Relaxed point defects in InGaAsP (R3m)

Each is one defect in a periodic cell, named by the atoms that it adds and removes. Nearby atoms may have rearranged, and its site needn't be the most stable one. Unless it was free, the lattice is the bulk crystal's, which may come from another functional.

Bi in place of one Ga atom (As23BiGa22In23P23), relaxed in r2SCAN+rVV10:
92
Lattice="0 2.3471 13.4107 12.1959 -2.3471 6.7053 10.1633 10.562 0" pbc="T T T"
P 4.066 0.004 2.55
P 6.103 3.55 2.525
P 8.123 7.036 2.546
P 12.168 7.052 2.537
P 10.172 10.557 2.552
Ga 4.089 2.354 3.217
Ga 8.117 2.384 3.226
Ga 10.151 5.846 3.206
Ga 6.092 5.877 3.251
Ga 12.195 9.394 3.264
As 4.123 2.384 5.636
As 10.173 5.817 5.63
As 10.16 -1.16 5.674
As 8.156 2.349 5.661
As 12.22 2.341 5.668
As 6.118 5.884 5.683
As 14.23 5.871 5.682
As 8.157 9.397 5.702
As 12.198 9.399 5.709
As 16.273 9.385 5.674
In 12.204 -2.298 6.708
In 2.112 1.211 6.678
In 6.121 1.176 6.679
In 10.185 1.181 6.701
In 14.245 1.173 6.706
In 4.085 4.71 6.707
In 8.136 4.684 6.698
In 12.205 4.68 6.698
In 16.256 4.698 6.719
In 10.173 8.141 6.67
In 14.238 8.214 6.704
In 18.302 8.218 6.713
P 6.179 1.152 9.222
P 10.215 1.156 9.247
P 2.383 1.368 9.192
P 8.117 4.62 9.242
P 12.247 4.607 9.241
P 4.122 4.77 9.248
P 10.176 7.816 9.18
P 14.238 8.206 9.249
P 14.249 1.15 9.251
P 16.268 4.7 9.262
P 18.311 8.209 9.256
Bi 10.168 10.562 9.771
Ga 8.182 0 9.923
Ga 6.097 3.484 9.946
Ga 10.181 3.49 9.945
Ga 2.122 3.619 9.947
Ga 8.091 6.932 9.941
Ga 12.25 6.912 9.942
Ga 14.358 10.564 9.939
Ga 12.222 -0.019 9.976
Ga 14.262 3.474 9.95
Ga 16.266 7.045 9.951
Ga 20.333 7.033 9.961
As 8.106 0.024 12.344
As 12.215 -0.011 12.42
As 2.059 3.524 12.379
As 6.099 3.525 12.379
As 10.181 3.508 12.376
As 14.245 3.52 12.386
As 8.149 7.031 12.369
As 12.216 7.022 12.373
As 16.277 7.046 12.386
As 14.247 10.572 12.37
As 10.166 10.563 12.5
In 4.077 2.344 13.418
In 12.213 2.347 13.416
In 8.132 2.357 13.399
In 6.105 5.876 13.392
In 10.177 5.853 13.392
In 14.246 5.865 13.413
In 18.307 5.879 13.416
In 8.082 9.365 13.41
In 12.242 9.363 13.401
In 16.265 9.391 13.41
In 20.279 9.423 13.381
P 8.087 2.417 15.941
P 10.172 5.857 15.931
P 19.993 9.598 15.891
P 12.205 2.35 15.961
P 14.229 5.879 15.955
P 18.309 5.897 15.961
P 16.177 9.396 15.954
Ga 12.205 4.687 16.647
Ga 6.083 1.18 16.653
Ga 10.09 1.279 16.655
Ga 16.284 4.741 16.652
Ga 14.172 8.219 16.657
Ga 18.178 8.251 16.657
As 16.271 4.712 19.088
As 18.278 8.229 19.088

Bi in place of one Ga atom (As23BiGa22In23P23, charge +1, atomic moments summing to 0.5 μB), relaxed in r2SCAN+rVV10:
92
Lattice="0 2.3471 13.4107 12.1959 -2.3471 6.7053 10.1633 10.562 0" pbc="T T T"
P 4.056 -0.004 2.547
P 6.098 3.541 2.528
P 8.12 7.03 2.553
P 12.186 7.034 2.55
P 10.164 10.567 2.558
Ga 4.083 2.345 3.216
Ga 8.116 2.372 3.228
Ga 10.153 5.844 3.211
Ga 12.188 9.381 3.243
Ga 6.084 5.868 3.252
As 4.116 2.374 5.639
As 10.168 5.818 5.639
As 10.156 -1.17 5.671
As 8.148 2.344 5.66
As 12.211 2.337 5.663
As 6.11 5.874 5.681
As 14.231 5.869 5.683
As 8.136 9.384 5.683
As 12.206 9.386 5.683
As 16.268 9.389 5.67
In 2.084 1.195 6.629
In 10.168 8.161 6.629
In 12.201 -2.278 6.723
In 6.115 1.172 6.681
In 10.176 1.178 6.698
In 14.235 1.169 6.7
In 4.075 4.702 6.703
In 8.127 4.679 6.694
In 12.205 4.677 6.692
In 16.249 4.686 6.714
In 14.242 8.212 6.697
In 18.291 8.217 6.706
P 6.152 1.165 9.223
P 10.193 1.161 9.241
P 14.249 1.152 9.243
P 2.326 1.338 9.167
P 8.121 4.634 9.239
P 12.227 4.629 9.236
P 4.098 4.745 9.246
P 10.166 7.894 9.168
P 14.244 8.201 9.242
P 18.306 8.211 9.248
P 16.26 4.691 9.253
Ga 8.162 -0.003 9.924
Ga 6.088 3.498 9.944
Ga 10.173 3.495 9.944
Ga 14.25 3.484 9.947
Ga 8.065 6.944 9.947
Ga 16.274 7.032 9.946
Ga 20.324 7.032 9.947
Ga 14.343 10.542 9.945
Bi 10.169 10.559 9.88
Ga 12.213 -0.001 9.956
Ga 2.081 3.619 9.952
Ga 12.263 6.938 9.95
As 8.102 0.021 12.349
As 12.207 0.002 12.395
As 2.058 3.519 12.378
As 6.1 3.519 12.373
As 10.175 3.507 12.373
As 14.243 3.518 12.38
As 8.14 7.019 12.369
As 12.203 7.022 12.375
As 16.266 7.046 12.378
As 14.238 10.574 12.37
As 10.156 10.554 12.583
In 20.294 9.406 13.338
In 4.081 2.346 13.419
In 8.134 2.355 13.398
In 12.21 2.352 13.403
In 10.169 5.847 13.397
In 6.094 5.863 13.399
In 14.24 5.861 13.408
In 18.288 5.87 13.405
In 8.046 9.339 13.425
In 12.26 9.348 13.424
In 16.256 9.385 13.403
P 8.095 2.392 15.94
P 12.198 2.355 15.946
P 10.164 5.856 15.933
P 18.295 5.878 15.949
P 16.202 9.398 15.945
P 20.055 9.545 15.875
P 14.227 5.872 15.951
Ga 12.196 4.698 16.644
Ga 6.083 1.179 16.652
Ga 10.115 1.272 16.657
Ga 16.265 4.725 16.657
Ga 14.199 8.207 16.665
Ga 18.182 8.209 16.659
As 16.267 4.698 19.087
As 18.272 8.226 19.083

Bi in place of one Ga atom (As12BiGa11In12P12, charge +1, atomic moments summing to 0.5 μB), relaxed in HSE06:
48
Lattice="-8.1306 2.3471 -6.7053 -2.0326 -8.2149 -6.7053 -10.1633 1.1736 6.7053" pbc="T T T"
P -10.198 -5.89 -10.836
Ga -10.154 -3.554 -10.147
As -4.089 -7.029 -7.703
As -14.25 -3.489 -7.74
As -10.166 -3.537 -7.703
As -6.048 -3.496 -7.738
As -8.133 -0.035 -7.705
In -8.083 -4.673 -6.769
In -16.219 -4.72 -6.677
In -12.235 -4.691 -6.748
In -4.051 -4.693 -6.679
In -14.196 -1.154 -6.699
In -10.173 -1.194 -6.685
In -6.09 -1.168 -6.68
In -8.224 2.287 -6.665
P -12.453 -4.58 -4.212
P -7.853 -4.538 -4.247
P -14.215 -1.166 -4.166
P -16.306 -4.681 -4.143
P -4.007 -4.689 -4.146
P -18.3 -1.223 -4.142
P -10.156 -1.177 -4.147
P -6.063 -1.132 -4.148
P -12.191 2.352 -4.145
Bi -10.16 -5.87 -3.522
Ga -5.991 -5.867 -3.457
Ga -16.235 -2.336 -3.458
Ga -8.076 -2.26 -3.458
Ga -14.337 -5.884 -3.421
Ga -12.2 -2.286 -3.433
Ga -4.056 -2.344 -3.441
Ga -14.174 1.138 -3.431
Ga -10.177 1.163 -3.432
Ga -6.121 1.193 -3.444
As -8.116 -2.388 -1.036
As -12.193 -2.346 -1.006
As -4.044 -2.336 -1.01
As -14.224 1.17 -1.005
As -10.181 1.16 -0.995
As -6.11 1.17 -1
As -10.198 -5.894 -0.843
In -10.164 -3.482 0.028
In -12.206 -0.01 0.033
In -8.145 -0.042 -0.043
In -4.08 0 0.022
P -8.158 -0.284 2.494
P -12.205 -0.006 2.568
Ga -10.232 -1.262 3.283

Bi in place of one Ga atom (As12BiGa11In12P12), relaxed in HSE06:
48
Lattice="-8.1306 2.3471 -6.7053 -2.0326 -8.2149 -6.7053 -10.1633 1.1736 6.7053" pbc="T T T"
P -10.218 -5.902 -10.835
Ga -10.14 -3.573 -10.134
As -14.248 -3.495 -7.754
As -6.036 -3.488 -7.757
As -4.104 -7.038 -7.696
As -10.165 -3.564 -7.679
As -8.147 -0.043 -7.697
In -16.24 -4.704 -6.688
In -12.26 -4.69 -6.708
In -8.051 -4.655 -6.728
In -4.049 -4.694 -6.679
In -10.182 -1.21 -6.673
In -6.088 -1.164 -6.68
In -8.207 2.298 -6.674
P -12.519 -4.586 -4.193
P -7.761 -4.485 -4.243
P -14.182 -1.147 -4.173
P -16.323 -4.671 -4.145
P -3.964 -4.693 -4.144
P -18.301 -1.239 -4.145
P -10.149 -1.192 -4.134
P -6.045 -1.092 -4.143
P -12.202 2.365 -4.132
Bi -10.153 -5.866 -3.613
Ga -5.966 -5.827 -3.475
Ga -16.206 -2.318 -3.477
Ga -8.028 -2.257 -3.476
Ga -14.363 -5.87 -3.419
Ga -12.213 -2.311 -3.445
Ga -4.049 -2.34 -3.449
Ga -14.205 1.14 -3.442
Ga -10.196 1.152 -3.427
Ga -6.132 1.214 -3.428
As -8.117 -2.386 -1.05
As -12.189 -2.348 -1.01
As -4.043 -2.336 -1.012
As -14.221 1.175 -1.007
As -10.176 1.163 -0.985
As -6.132 1.184 -0.973
As -10.206 -5.899 -0.9
In -10.162 -3.507 0.017
In -6.07 -3.507 -0.002
In -8.157 -0.067 -0.004
In -12.206 -0.01 0.036
In -4.098 -0.001 0.034
P -8.197 -0.339 2.511
P -12.205 -0.005 2.575
Ga -10.234 -1.289 3.286

Bi in place of one Ga atom (As12BiGa11In12P12, charge +2), loosely relaxed in HSE06:
48
Lattice="-8.1306 2.3471 -6.7053 -2.0326 -8.2149 -6.7053 -10.1633 1.1736 6.7053" pbc="T T T"
P -10.173 -5.877 -10.857
Ga -10.164 -3.535 -10.178
As -4.076 -7.024 -7.728
As -14.24 -3.492 -7.741
As -10.157 -3.512 -7.741
As -6.069 -3.509 -7.734
As -8.124 -0.026 -7.731
In -12.196 -4.691 -6.792
In -8.119 -4.694 -6.792
In -16.18 -4.747 -6.682
In -4.064 -4.694 -6.694
In -10.171 -1.176 -6.716
In -6.101 -1.179 -6.696
In -8.238 2.279 -6.679
P -16.285 -4.689 -4.156
P -4.051 -4.693 -4.165
P -12.358 -4.592 -4.23
P -7.99 -4.616 -4.231
P -18.296 -1.204 -4.158
P -14.238 -1.18 -4.179
P -10.159 -1.161 -4.176
P -6.087 -1.166 -4.168
P -12.178 2.341 -4.173
Ga -6.023 -5.903 -3.456
Ga -4.071 -2.353 -3.46
Ga -16.254 -2.348 -3.455
Ga -8.122 -2.267 -3.459
Ga -10.155 1.174 -3.456
Ga -6.109 1.174 -3.472
Ga -14.307 -5.904 -3.438
Bi -10.176 -5.88 -3.436
Ga -12.182 -2.263 -3.44
Ga -14.144 1.14 -3.439
As -8.116 -2.378 -1.037
As -12.207 -2.346 -1.023
As -4.051 -2.338 -1.032
As -14.233 1.159 -1.021
As -10.182 1.161 -1.021
As -6.085 1.165 -1.036
As -10.176 -5.882 -0.796
In -8.129 -0.01 -0.087
In -6.067 -3.501 -0.006
In -10.17 -3.435 0.022
In -12.204 -0.006 0.005
In -4.064 -0.004 -0.006
P -8.122 -0.199 2.475
P -12.21 -0.009 2.541
Ga -10.234 -1.231 3.263
